Relaxed structures: R-3m B(11-20) on Fd-3m Ge(110)

2 cells of B(11-20) on 3 of Ge(110), with [2-201] along [1-1-2]; the film is strained by +0.1% and −4.0% in the plane and +0.2% along its normal. The learned potential PET-MAD placed the film on the substrate, for up to three pairs of terminations. DFT then relaxed up to 6 Å on each side of the interface, with the rest of the substrate held and the rest of the film rigid, and the same atoms of each slab alone.

The interface (B168Ge66H6), relaxed in r2SCAN+rVV10:
240
Lattice="4.0008 5.658 0 -8.0016 5.658 0 0 0 53.76" pbc="T T F"
H 0.011 1.942 6.959
H -6 5.136 6.955
H -1.999 5.136 6.955
H 2.002 5.136 6.955
H -3.99 7.6 6.959
H 0.011 7.6 6.959
Ge -3.997 2.852 8.201
Ge 0.004 2.852 8.201
Ge -1.997 4.229 8.201
Ge 2.004 4.229 8.201
Ge -3.997 8.509 8.201
Ge -1.997 9.887 8.201
Ge 0.004 1.418 10.172
Ge -5.998 5.659 10.173
Ge -1.997 5.659 10.173
Ge 2.004 5.659 10.173
Ge -3.997 7.076 10.172
Ge 0.004 7.076 10.172
Ge -3.999 2.829 12.175
Ge 0.002 2.829 12.175
Ge -5.999 4.246 12.174
Ge -1.998 4.246 12.174
Ge 2.003 4.246 12.174
Ge -3.999 8.487 12.175
Ge 0 1.415 14.175
Ge -6.001 5.658 14.175
Ge -2 5.658 14.175
Ge 2 5.658 14.175
Ge -4.001 7.072 14.175
Ge 0 7.072 14.175
Ge -4.001 2.829 16.176
Ge 0 2.829 16.176
Ge -6.001 4.244 16.176
Ge -2 4.244 16.176
Ge 2 4.244 16.176
Ge -4.001 8.487 16.176
Ge 0 1.415 18.176
Ge -6.001 5.658 18.176
Ge -2 5.658 18.176
Ge 2 5.658 18.176
Ge -4.001 7.072 18.176
Ge 0 7.072 18.176
Ge -4.001 2.829 20.177
Ge 0 2.829 20.177
Ge -6.001 4.244 20.177
Ge -2 4.244 20.177
Ge 2 4.244 20.177
Ge -4.001 8.487 20.177
Ge 0 1.415 22.177
Ge -6.001 5.658 22.177
Ge -2 5.658 22.177
Ge 2 5.658 22.177
Ge -4.001 7.072 22.177
Ge 0 7.072 22.177
Ge -0.03 2.802 24.119
Ge -3.976 2.913 24.148
Ge 1.972 4.161 24.149
Ge -1.974 4.272 24.12
Ge -6.004 4.268 24.234
Ge -4.001 8.464 24.233
Ge -0.046 1.156 25.886
Ge -1.961 5.919 25.885
Ge 1.899 5.502 26.195
Ge 0.096 7.23 26.195
Ge -5.985 5.6 26.322
Ge -4.022 7.134 26.322
Ge -0.753 2.373 27.759
Ge -1.254 4.705 27.76
Ge 1.143 5.139 28.611
Ge 0.851 7.599 28.61
Ge -6.158 4.8 28.722
Ge -3.853 7.938 28.721
B 0.266 2.14 29.444
B -2.274 4.94 29.444
B -4.133 4.921 29.543
B -5.877 7.817 29.544
B -3.207 3.539 30.016
B 1.199 3.541 30.016
B -6.937 6.377 29.992
B -3.073 6.361 29.992
B -0.326 3.045 30.827
B -1.683 4.035 30.827
B -0.513 1.233 30.901
B -1.496 5.847 30.901
B -4.604 4.043 31.038
B -4.387 5.834 31.004
B -5.624 6.904 31.005
B -5.407 8.695 31.038
B -3.052 3.536 31.746
B 1.043 3.544 31.747
B -7.041 6.378 31.748
B -2.969 6.361 31.747
B 0.023 6.352 31.812
B 1.97 6.385 31.812
B -3.94 9.189 31.875
B -2.069 9.206 31.875
B 0.112 2.144 32.316
B -2.122 4.936 32.317
B -3.868 4.949 32.403
B -6.143 7.79 32.403
B 0.975 5.013 32.455
B 1.018 7.724 32.453
B -3.025 7.821 32.48
B -2.984 10.574 32.479
B -1.526 1.565 33.338
B -0.482 5.514 33.338
B 2.368 5.481 33.336
B -0.375 7.256 33.334
B -5.544 4.382 33.372
B -1.639 8.3 33.361
B -4.466 8.356 33.372
B -4.369 10.095 33.359
B -2.978 2.105 34.196
B -6.978 4.935 34.224
B 0.969 4.975 34.198
B -3.033 7.803 34.225
B 0.1 2.132 34.352
B -2.11 4.947 34.352
B -3.893 4.961 34.352
B -6.119 7.776 34.352
B 0.098 6.375 34.806
B 1.894 6.365 34.809
B -3.902 9.204 34.806
B -2.107 9.194 34.809
B 1.023 3.521 34.949
B -3.034 3.556 34.948
B -2.977 6.35 34.949
B -7.034 6.385 34.948
B -0.467 1.28 35.81
B -0.376 3.026 35.811
B -4.468 4.109 35.81
B -1.637 4.058 35.81
B -1.541 5.803 35.809
B -4.377 5.855 35.811
B -5.638 6.887 35.81
B -5.542 8.632 35.809
B 1.022 3.521 36.672
B -3.034 3.556 36.674
B -2.978 6.35 36.672
B -7.035 6.385 36.674
B 0.097 6.376 36.813
B 1.894 6.362 36.812
B -3.904 9.205 36.813
B -2.107 9.191 36.812
B 0.098 2.132 37.259
B -3.902 4.961 37.259
B -2.107 4.95 37.262
B -6.108 7.779 37.262
B -2.977 2.106 37.402
B -6.978 4.935 37.402
B 0.967 4.971 37.401
B -3.034 7.8 37.401
B -1.541 1.56 38.262
B -5.542 4.389 38.262
B -0.467 5.524 38.263
B 2.364 5.472 38.263
B -0.376 7.27 38.264
B -1.637 8.301 38.263
B -4.468 8.352 38.263
B -4.377 10.099 38.264
B -2.978 2.106 39.126
B -6.979 4.935 39.126
B 0.967 4.97 39.127
B -3.034 7.799 39.127
B 0.097 2.132 39.266
B -2.107 4.948 39.265
B -3.904 4.961 39.266
B -6.108 7.777 39.265
B 0.098 6.375 39.712
B 1.894 6.365 39.715
B -3.902 9.204 39.712
B -2.107 9.194 39.715
B 1.023 3.521 39.855
B -3.034 3.556 39.854
B -2.977 6.35 39.855
B -7.034 6.385 39.854
B -0.467 1.28 40.715
B -0.376 3.026 40.717
B -4.468 4.109 40.715
B -1.637 4.058 40.716
B -1.541 5.803 40.715
B -4.377 5.855 40.717
B -5.638 6.887 40.716
B -5.542 8.632 40.715
B 1.022 3.521 41.578
B -3.034 3.556 41.58
B -2.978 6.35 41.578
B -7.035 6.385 41.58
B 0.097 6.376 41.719
B 1.894 6.362 41.718
B -3.904 9.205 41.719
B -2.107 9.191 41.718
B 0.098 2.132 42.165
B -3.902 4.961 42.165
B -2.107 4.95 42.168
B -6.108 7.779 42.168
B 0.976 4.972 42.299
B -3.025 7.801 42.299
B 1.014 7.762 42.298
B -2.987 10.591 42.298
B -1.55 1.559 43.156
B -5.551 4.388 43.156
B -0.459 5.521 43.158
B 2.369 5.485 43.157
B -0.382 7.254 43.157
B -1.632 8.314 43.157
B -4.459 8.35 43.158
B -4.383 10.083 43.157
B 0.982 5.018 44.035
B 1.008 7.718 44.031
B -3.019 7.847 44.035
B -2.993 10.547 44.031
B 0.101 2.138 44.122
B -2.108 4.942 44.123
B -3.899 4.967 44.122
B -6.108 7.771 44.123
B -3.064 3.546 44.679
B 1.057 3.53 44.681
B -7.065 6.375 44.679
B -2.944 6.359 44.681
B 0.041 6.358 44.664
B 1.947 6.38 44.664
B -3.96 9.187 44.664
B -2.054 9.209 44.664
B -0.613 1.234 45.525
B -4.614 4.063 45.525
B -1.397 5.845 45.532
B -5.398 8.674 45.532
B -0.39 3.033 45.55
B -1.618 4.043 45.551
B -4.391 5.862 45.55
B -5.619 6.872 45.551
B 1.079 3.406 46.356
B -3.09 3.67 46.352
B -2.922 6.235 46.356
B -7.091 6.499 46.352
B 0.164 2.155 46.9
B -2.174 4.919 46.897
B -3.837 4.984 46.9
B -6.175 7.748 46.897

The strained slab of R-3m B(11-20) alone (B168), relaxed in r2SCAN+rVV10:
168
Lattice="4.0008 5.658 0 -8.0016 5.658 0 0 0 30.72" pbc="T T F"
B 0.174 2.158 6.672
B -2.186 4.921 6.672
B -3.827 4.987 6.672
B -6.187 7.75 6.672
B 1.083 3.397 7.216
B -3.095 3.682 7.216
B -2.918 6.226 7.216
B -7.096 6.511 7.216
B -0.396 3.033 8.027
B -1.616 4.046 8.027
B -4.397 5.862 8.027
B -5.617 6.875 8.027
B -0.605 1.223 8.065
B -4.606 4.052 8.065
B -1.407 5.856 8.065
B -5.408 8.684 8.065
B -3.057 3.541 8.87
B 1.045 3.538 8.87
B -7.058 6.37 8.87
B -2.955 6.367 8.87
B 0.053 6.361 8.95
B -3.948 9.19 8.95
B 1.935 6.376 8.95
B -2.065 9.205 8.95
B 0.106 2.129 9.467
B -3.895 4.958 9.467
B -2.119 4.95 9.467
B -6.119 7.779 9.467
B 0.972 5.001 9.574
B 1.017 7.737 9.573
B -3.029 7.83 9.574
B -2.984 10.566 9.573
B 2.369 5.476 10.448
B -0.382 7.263 10.447
B -1.632 8.305 10.448
B -4.383 10.092 10.447
B -1.555 1.548 10.452
B -5.556 4.377 10.452
B -0.457 5.532 10.451
B -4.458 8.361 10.451
B -2.982 2.11 11.316
B -6.982 4.939 11.316
B 0.969 4.97 11.317
B -3.032 7.799 11.317
B 0.109 2.134 11.458
B -2.123 4.946 11.458
B -3.892 4.963 11.458
B -6.124 7.775 11.458
B 0.097 6.375 11.902
B 1.892 6.365 11.905
B -3.904 9.204 11.902
B -2.109 9.194 11.905
B 1.022 3.521 12.045
B -3.035 3.557 12.044
B -2.979 6.35 12.045
B -7.036 6.386 12.044
B -0.469 1.28 12.905
B -0.378 3.026 12.907
B -4.47 4.109 12.905
B -1.639 4.058 12.906
B -1.543 5.804 12.905
B -4.379 5.856 12.907
B -5.64 6.887 12.906
B -5.544 8.633 12.905
B 1.021 3.521 13.768
B -3.036 3.556 13.77
B -7.037 6.385 13.77
B -2.98 6.35 13.768
B 0.095 6.376 13.909
B 1.892 6.363 13.908
B -3.906 9.205 13.909
B -2.109 9.192 13.908
B 0.096 2.132 14.355
B -3.904 4.961 14.355
B -2.109 4.951 14.358
B -6.11 7.78 14.358
B -2.979 2.106 14.498
B -6.98 4.935 14.498
B 0.965 4.971 14.497
B -3.036 7.8 14.497
B -1.543 1.56 15.358
B -5.544 4.389 15.358
B -0.469 5.524 15.358
B 2.362 5.473 15.359
B -0.378 7.27 15.36
B -1.639 8.302 15.359
B -4.47 8.353 15.358
B -4.379 10.099 15.36
B -2.98 2.107 16.221
B -6.981 4.936 16.221
B 0.965 4.971 16.223
B -3.036 7.8 16.223
B 0.095 2.132 16.362
B -2.109 4.948 16.361
B -3.906 4.962 16.362
B -6.11 7.777 16.361
B 0.097 6.375 16.808
B 1.892 6.365 16.811
B -3.904 9.204 16.808
B -2.109 9.194 16.811
B -3.035 3.557 16.95
B -7.036 6.386 16.95
B 1.022 3.521 16.951
B -2.979 6.35 16.951
B -0.469 1.28 17.811
B -0.378 3.026 17.813
B -4.47 4.109 17.811
B -1.639 4.058 17.812
B -1.543 5.804 17.811
B -4.379 5.856 17.813
B -5.64 6.887 17.812
B -5.544 8.633 17.811
B 1.021 3.521 18.674
B -3.036 3.556 18.676
B -7.037 6.385 18.676
B -2.98 6.35 18.674
B 0.095 6.376 18.815
B 1.892 6.363 18.814
B -3.906 9.205 18.815
B -2.109 9.192 18.814
B 0.096 2.132 19.261
B -3.904 4.961 19.261
B -2.109 4.951 19.264
B -6.11 7.78 19.264
B 0.974 4.973 19.395
B -3.027 7.802 19.395
B 1.012 7.762 19.393
B -2.989 10.591 19.393
B -1.552 1.559 20.252
B -5.553 4.388 20.252
B -0.46 5.522 20.253
B 2.367 5.485 20.253
B -0.384 7.254 20.253
B -1.634 8.314 20.253
B -4.461 8.351 20.253
B -4.385 10.083 20.253
B 0.98 5.018 21.13
B 1.006 7.718 21.127
B -3.021 7.847 21.13
B -2.995 10.547 21.127
B 0.1 2.138 21.218
B -2.11 4.943 21.219
B -3.901 4.967 21.218
B -6.11 7.772 21.219
B -3.066 3.546 21.775
B 1.055 3.531 21.776
B -7.067 6.375 21.775
B -2.946 6.36 21.776
B 0.039 6.359 21.76
B 1.945 6.38 21.759
B -3.962 9.188 21.76
B -2.055 9.209 21.759
B -0.615 1.234 22.621
B -0.392 3.033 22.646
B -1.62 4.043 22.647
B -4.615 4.063 22.621
B -1.399 5.845 22.627
B -4.393 5.862 22.646
B -5.621 6.872 22.647
B -5.399 8.674 22.627
B -3.092 3.671 23.448
B -7.093 6.5 23.448
B 1.077 3.407 23.452
B -2.924 6.236 23.452
B 0.162 2.155 23.996
B -2.176 4.92 23.992
B -3.839 4.984 23.996
B -6.177 7.749 23.992
